Relaxed point defects in MgAs2 (I4122)

Each is one defect in a periodic cell, named by the atoms that it adds and removes. Nearby atoms may have rearranged, and its site needn't be the most stable one. Unless it was free, the lattice is the bulk crystal's, which may come from another functional.

Co in place of one As atom (As31CoMg16, charge -2, atomic moments summing to 1.8 μB), loosely relaxed in r2SCAN:
48
Lattice="-7.9448 7.9448 0 -7.9448 -7.9448 0 -7.9448 0 9.2043" pbc="T T T"
Mg -15.795 0.03 0.101
As -11.347 -2.109 0.498
As -3.472 -1.948 0.554
As -4.38 1.983 0.587
Co -13.824 1.937 0.985
Mg -7.848 -3.942 1.105
Mg -7.869 4.055 1.149
As -13.612 -0.355 1.438
As -9.894 -0.484 1.694
As -5.939 0.454 1.711
As -1.947 -0.432 1.756
Mg -12.144 3.932 2.123
Mg -11.869 -3.947 2.312
As -8.327 -1.978 2.846
As -15.469 2.087 2.837
As -16.363 -2.025 2.932
As -7.489 2.001 2.852
Mg -11.938 0.036 3.346
Mg -3.94 0.009 3.463
As -13.901 -4.393 4.022
As -9.862 -3.518 4.032
As -10.053 4.384 3.983
As -13.909 3.547 4.075
Mg -15.919 0.066 4.529
Mg -7.892 0.001 4.588
As -12.332 -5.922 5.147
As -11.413 -1.915 5.146
As -12.345 1.972 5.167
As -11.54 5.965 5.198
Mg -15.952 -3.986 5.747
Mg -15.868 3.998 5.783
As -13.85 -7.455 6.31
As -9.878 -0.389 6.331
As -13.911 0.452 6.296
As -17.966 -0.421 6.389
Mg -11.826 -3.936 6.864
Mg -11.827 3.944 6.905
As -16.3 -1.951 7.382
As -15.419 1.998 7.495
As -16.275 6.034 7.494
As -15.292 -5.867 7.597
Mg -11.906 0.021 8.012
Mg -20.174 -0.069 8.321
As -17.668 -3.681 8.505
As -13.852 3.521 8.636
As -17.806 4.47 8.605
As -13.684 -4.234 8.682
Mg -15.872 -0.042 9.172

Co in place of one As atom (As31CoMg16, atomic moments summing to 1.9 μB), loosely relaxed in r2SCAN:
48
Lattice="-7.9448 7.9448 0 -7.9448 -7.9448 0 -7.9448 0 9.2043" pbc="T T T"
Mg -15.823 0.011 0.06
As -3.435 -1.941 0.516
As -11.378 -2.038 0.628
Co -13.726 1.984 0.57
As -4.386 1.984 0.571
Mg -7.878 -3.99 1.082
Mg -7.902 3.977 1.176
As -9.836 -0.483 1.738
As -5.92 0.435 1.702
As -13.792 0.019 1.786
As -9.882 7.5 1.756
Mg -12.167 4.029 2.06
Mg -11.885 -4.004 2.342
As -15.333 1.843 2.752
As -8.293 -2.033 2.866
As -7.465 1.965 2.864
As -8.444 5.884 2.936
Mg -3.951 -0.003 3.45
Mg -11.771 0.015 3.472
As -13.903 -4.418 4.041
As -9.845 -3.554 4.02
As -13.89 3.43 3.982
As -10.073 4.374 3.974
Mg -15.939 -0.059 4.62
Mg -7.87 -0.022 4.591
As -12.346 -5.94 5.169
As -11.356 -1.989 5.174
As -12.345 1.962 5.178
As -11.56 5.955 5.174
Mg -15.938 -3.919 5.727
Mg -15.815 3.987 5.755
As -9.845 -0.424 6.328
As -13.904 0.439 6.304
As -13.891 -7.41 6.365
As -18.019 -0.408 6.374
Mg -11.772 -3.994 6.875
Mg -11.896 3.969 6.897
As -16.39 -1.919 7.41
As -15.41 2 7.482
As -16.238 5.998 7.481
As -15.333 -5.821 7.593
Mg -11.886 0.024 8.005
Mg -20.113 -0.065 8.288
As -13.793 -3.995 8.56
As -17.826 -3.534 8.59
As -13.865 3.531 8.644
As -17.782 4.449 8.609
Mg -15.846 -0.012 9.171

Co in place of one As atom (As31CoMg16, charge +2, atomic moments summing to 1.8 μB), loosely relaxed in r2SCAN:
48
Lattice="-7.9448 7.9448 0 -7.9448 -7.9448 0 -7.9448 0 9.2043" pbc="T T T"
As -3.495 -1.954 0.463
As -11.462 -1.976 0.578
As -4.382 2.003 0.569
Mg -7.977 -3.872 1.096
Mg -7.896 3.944 1.114
As -9.946 -0.396 1.675
As -1.986 -0.446 1.701
As -5.942 0.48 1.703
Co -13.77 2.553 1.691
As -14.04 0.235 1.866
Mg -11.935 -3.973 2.298
Mg -11.898 4.351 2.361
As -8.393 -1.925 2.836
As -8.418 5.922 2.813
As -7.497 1.999 2.864
As -15.64 1.883 2.985
Mg -3.953 0.061 3.423
Mg -11.871 -0.029 3.46
As -13.909 -4.405 4.025
As -9.923 -3.473 3.968
As -13.902 3.412 3.995
As -9.912 4.396 4.058
Mg -7.936 0.015 4.57
Mg -15.762 -0.24 4.66
As -12.344 -5.92 5.152
As -11.452 -1.981 5.201
As -12.276 1.969 5.151
As -11.441 5.989 5.153
Mg -15.96 3.944 5.719
Mg -15.855 -3.98 5.784
As -9.871 -0.466 6.326
As -17.83 -0.393 6.298
As -13.846 0.496 6.312
As -5.961 0.522 6.302
Mg -11.773 -4.02 6.883
Mg -11.896 3.976 6.873
As -15.409 2.016 7.442
As -16.316 -1.958 7.461
As -16.264 5.94 7.451
As -15.393 -5.921 7.558
Mg -19.948 -0.325 7.855
Mg -11.851 0.08 8.015
As -17.864 -3.498 8.583
As -13.857 3.529 8.604
As -17.817 4.42 8.61
As -13.636 -4.672 8.774
Mg -7.988 -0.02 9.164
Mg -15.872 0.052 9.182

Co in place of one As atom (As31CoMg16, charge +4, atomic moments summing to 1.8 μB), loosely relaxed in r2SCAN:
48
Lattice="-7.9448 7.9448 0 -7.9448 -7.9448 0 -7.9448 0 9.2043" pbc="T T T"
Mg -7.964 -0.031 0.008
Co -11.899 3.826 0.037
As -4.475 1.922 0.603
As -11.568 -2.107 0.65
As -3.653 -1.894 0.658
As -12.324 1.741 0.901
Mg -8.349 -3.814 1.272
Mg -7.847 3.845 1.258
As -9.978 -0.54 1.663
As -6.014 0.378 1.74
As -9.962 7.453 1.846
As -14.562 1.737 1.965
Mg -12.065 -4.069 2.346
Mg -11.943 4.214 2.652
As -8.41 5.879 2.849
As -7.583 1.872 2.945
As -8.472 -1.968 3.011
Mg -4.068 -0.079 3.481
Mg -11.435 0.155 3.681
As -14.097 3.352 3.812
As -10.057 -3.548 4.027
As -13.995 -4.525 4.1
As -9.875 4.383 4.151
Mg -7.94 -0.037 4.715
Mg -15.868 -0.586 4.913
As -12.542 2.007 5.119
As -12.452 -6.073 5.174
As -11.647 -2.003 5.157
As -11.484 5.919 5.223
Mg -16.015 3.77 5.672
Mg -15.906 -4.042 5.862
As -10.055 -0.508 6.33
As -13.969 0.428 6.321
As -17.965 -0.454 6.443
As -5.98 0.38 6.438
Mg -11.495 -4.158 6.595
Mg -12.062 3.949 6.887
As -8.45 -2.061 7.359
As -15.481 -6.058 7.528
As -15.506 1.939 7.491
As -16.427 -2.041 7.563
Mg -12.046 -0.002 8.045
Mg -19.976 -0.203 8.145
As -18.022 -3.618 8.593
As -13.951 3.453 8.648
As -17.711 4.308 8.685
Mg -8.423 -0.025 9.041
As -14.205 -4.677 9.101

Co in place of one As atom (As31CoMg16, charge -4, atomic moments summing to 1.8 μB), loosely relaxed in r2SCAN:
48
Lattice="-7.9448 7.9448 0 -7.9448 -7.9448 0 -7.9448 0 9.2043" pbc="T T T"
Mg -15.706 0.035 0.028
Mg -8.295 0.462 0.044
Co -12.561 2.069 0.339
Mg -9.07 4.696 0.292
As -11.456 -1.951 0.61
As -4.482 2.004 0.564
As -3.491 -1.927 0.655
Mg -7.913 -3.935 1.164
As -1.943 -0.332 1.747
As -6.069 0.497 1.724
As -13.756 0.551 1.707
As -9.915 -0.515 1.903
Mg -11.848 3.836 2.053
Mg -11.931 -3.983 2.327
As -8.356 5.935 2.741
As -15.382 2.007 2.897
As -7.558 2.078 2.89
As -8.352 -2.039 2.98
Mg -4.024 0.01 3.378
Mg -11.97 -0.104 3.528
As -9.895 4.418 3.934
As -13.919 -4.373 4.031
As -13.779 3.538 3.992
As -9.873 -3.601 4.112
Mg -15.803 -0.038 4.506
Mg -7.845 0.069 4.664
As -12.221 1.997 5.122
As -11.432 5.957 5.098
As -12.305 -5.846 5.15
As -11.35 -2.058 5.359
Mg -15.857 -3.873 5.787
Mg -15.738 4.052 5.778
As -17.853 -0.428 6.212
As -13.737 0.412 6.238
As -13.771 -7.387 6.366
As -9.773 -0.488 6.43
Mg -11.938 4.004 6.891
Mg -11.741 -4.085 7.215
As -15.291 1.963 7.326
As -15.361 -5.828 7.528
As -16.317 -1.845 7.516
As -16 6.028 7.482
Mg -19.64 0.123 8.047
Mg -11.855 -0.074 8.113
As -17.853 -3.446 8.609
As -13.941 3.559 8.601
As -13.947 -4.118 8.665
As -18.314 2.426 9.027

Co in place of one As atom (As31CoMg16, charge -3, atomic moments summing to 1.1 μB), loosely relaxed in r2SCAN:
48
Lattice="-7.9448 7.9448 0 -7.9448 -7.9448 0 -7.9448 0 9.2043" pbc="T T T"
Mg -8.028 0.163 0.033
Mg -8.892 4.659 0.326
Co -12.539 2.071 0.359
As -3.468 -1.981 0.594
As -11.46 -1.917 0.586
As -4.481 2.026 0.557
Mg -7.99 -3.953 1.201
As -1.959 -0.366 1.695
As -13.79 0.622 1.684
As -9.893 -0.454 1.822
As -5.995 0.491 1.77
Mg -11.859 3.873 2.104
Mg -11.932 -3.946 2.309
As -8.361 5.939 2.739
As -8.362 -1.997 2.948
As -15.428 2.017 2.919
As -7.537 2.067 2.871
Mg -3.962 0.049 3.436
Mg -11.939 -0.032 3.481
As -9.904 4.433 3.932
As -13.908 -4.373 4.009
As -13.818 3.537 4.019
As -9.894 -3.547 4.083
Mg -15.786 -0.049 4.514
Mg -7.829 0.06 4.658
As -11.413 5.965 5.136
As -12.278 -5.807 5.176
As -12.265 1.999 5.16
As -11.362 -1.99 5.32
Mg -15.878 -3.945 5.731
Mg -15.792 4.026 5.784
As -17.794 -0.456 6.25
As -13.743 -7.387 6.334
As -13.776 0.414 6.273
As -9.771 -0.46 6.423
Mg -12.004 4.015 6.915
Mg -11.815 -3.957 7.206
As -15.37 1.934 7.378
As -15.994 6.031 7.441
As -15.374 -5.876 7.492
As -16.303 -1.957 7.512
Mg -19.63 0.152 8.029
Mg -11.841 -0.049 8.112
As -17.895 -3.478 8.624
As -14.006 3.544 8.637
As -13.975 -4.24 8.714
As -18.399 2.557 9.082
Mg -23.673 0.021 9.196

Co in place of one As atom (As31CoMg16, charge -1, atomic moments summing to 1.2 μB), loosely relaxed in r2SCAN:
48
Lattice="-7.9448 7.9448 0 -7.9448 -7.9448 0 -7.9448 0 9.2043" pbc="T T T"
Mg -15.808 0.034 0.086
As -3.446 -1.957 0.526
As -11.367 -2.046 0.563
As -4.359 1.979 0.572
Co -13.91 2.027 0.806
Mg -7.862 -3.947 1.07
Mg -7.897 3.981 1.164
As -9.856 -0.468 1.719
As -13.743 -0.084 1.687
As -5.915 0.446 1.696
As -9.885 7.49 1.75
Mg -12.222 3.95 2.025
Mg -11.864 -3.979 2.321
As -8.297 -2.002 2.842
As -15.352 1.957 2.756
As -7.458 1.97 2.864
As -8.439 5.872 2.927
Mg -11.827 0.027 3.426
Mg -3.941 -0.011 3.454
As -13.886 -4.414 4.033
As -9.838 -3.523 4.014
As -13.887 3.487 4.034
As -10.082 4.365 3.964
Mg -15.89 -0.028 4.543
Mg -7.862 -0.019 4.597
As -12.339 -5.952 5.161
As -11.381 -1.972 5.163
As -12.344 1.963 5.184
As -11.55 5.959 5.177
Mg -15.932 -3.952 5.734
Mg -15.829 3.997 5.772
As -9.845 -0.436 6.326
As -13.9 0.432 6.302
As -13.863 -7.449 6.361
As -17.989 -0.417 6.366
Mg -11.795 -3.987 6.87
Mg -11.879 3.974 6.893
As -16.345 -1.932 7.396
As -15.408 1.99 7.481
As -16.243 6.004 7.504
As -15.312 -5.858 7.588
Mg -11.881 0.015 8.003
Mg -20.187 0.052 8.421
As -13.764 -4.104 8.582
As -17.781 -3.568 8.564
As -13.855 3.51 8.644
As -17.791 4.442 8.603
Mg -15.849 -0.029 9.168

Co in place of one As atom (As31CoMg16, charge +1, atomic moments summing to 2.5 μB), loosely relaxed in r2SCAN:
48
Lattice="-7.9448 7.9448 0 -7.9448 -7.9448 0 -7.9448 0 9.2043" pbc="T T T"
Mg -7.942 7.861 0.042
As -3.46 -1.931 0.499
Co -13.946 1.961 0.454
As -11.404 -2.042 0.642
As -4.378 1.985 0.575
Mg -7.949 -3.944 1.112
Mg -7.899 3.956 1.178
As -9.844 -0.484 1.721
As -5.917 0.45 1.715
As -13.715 0.108 1.755
As -9.9 7.48 1.77
Mg -12.145 4.109 2.134
Mg -11.888 -4.012 2.349
As -15.329 1.87 2.744
As -8.282 -2.003 2.879
As -7.479 1.962 2.883
As -8.43 5.889 2.925
Mg -11.719 -0.003 3.501
Mg -3.963 0.001 3.465
As -9.844 -3.522 4.02
As -13.877 3.434 3.984
As -10.041 4.378 3.989
As -13.9 -4.437 4.051
Mg -15.911 -0.07 4.609
Mg -7.876 -0.015 4.609
As -12.339 -5.943 5.2
As -11.387 -1.99 5.178
As -12.338 1.953 5.165
As -11.547 5.951 5.177
Mg -15.918 -3.875 5.705
Mg -15.816 3.964 5.743
As -9.839 -0.465 6.344
As -17.978 -0.413 6.345
As -13.902 0.441 6.3
As -13.886 -7.419 6.383
Mg -11.734 -3.975 6.852
Mg -11.909 3.958 6.895
As -16.379 -1.925 7.425
As -15.422 1.991 7.474
As -16.229 5.949 7.475
As -15.328 -5.812 7.59
Mg -11.893 0.038 8.001
Mg -20.041 -0.133 8.203
As -13.739 -3.977 8.602
As -17.844 -3.517 8.588
As -13.87 3.514 8.641
As -17.8 4.441 8.633
Mg -15.829 -0.005 9.177

Co in place of one As atom (As31CoMg16, charge +3, atomic moments summing to 1.2 μB), loosely relaxed in r2SCAN:
48
Lattice="-7.9448 7.9448 0 -7.9448 -7.9448 0 -7.9448 0 9.2043" pbc="T T T"
As -3.51 -1.967 0.405
As -11.435 -1.978 0.594
As -4.402 2.006 0.571
Mg -7.985 -3.952 1.12
Mg -7.889 3.934 1.098
As -2.034 -0.453 1.686
As -9.919 -0.391 1.686
As -5.953 0.477 1.704
Co -13.715 2.402 1.718
As -14.153 0.117 1.938
Mg -11.952 -3.963 2.291
Mg -11.905 4.33 2.304
As -8.374 -1.942 2.831
As -8.455 5.91 2.769
As -7.495 2.009 2.867
As -15.691 1.866 2.966
Mg -11.871 -0.019 3.441
Mg -3.976 0.071 3.416
As -13.945 3.4 3.93
As -13.935 -4.361 4.013
As -9.931 -3.462 3.963
As -9.963 4.431 4.066
Mg -7.939 0.034 4.566
Mg -15.774 -0.28 4.654
As -12.371 -5.876 5.12
As -12.292 2.006 5.103
As -11.43 -1.935 5.195
As -11.479 6.03 5.16
Mg -15.998 3.933 5.727
Mg -15.877 -3.929 5.762
As -17.847 -0.377 6.297
As -9.849 -0.43 6.333
As -13.841 0.522 6.264
As -13.867 -7.318 6.424
Mg -11.731 -3.996 6.833
Mg -11.91 4.02 6.865
As -16.313 -1.928 7.447
As -15.389 2.021 7.436
As -16.253 5.953 7.436
As -15.443 -5.847 7.588
Mg -19.86 -0.19 7.979
Mg -11.859 0.101 7.999
As -17.843 -3.483 8.566
As -13.849 3.547 8.595
As -17.798 4.415 8.585
As -13.467 -4.955 8.785
Mg -8.049 -0.005 9.156
Mg -15.861 0.06 9.174
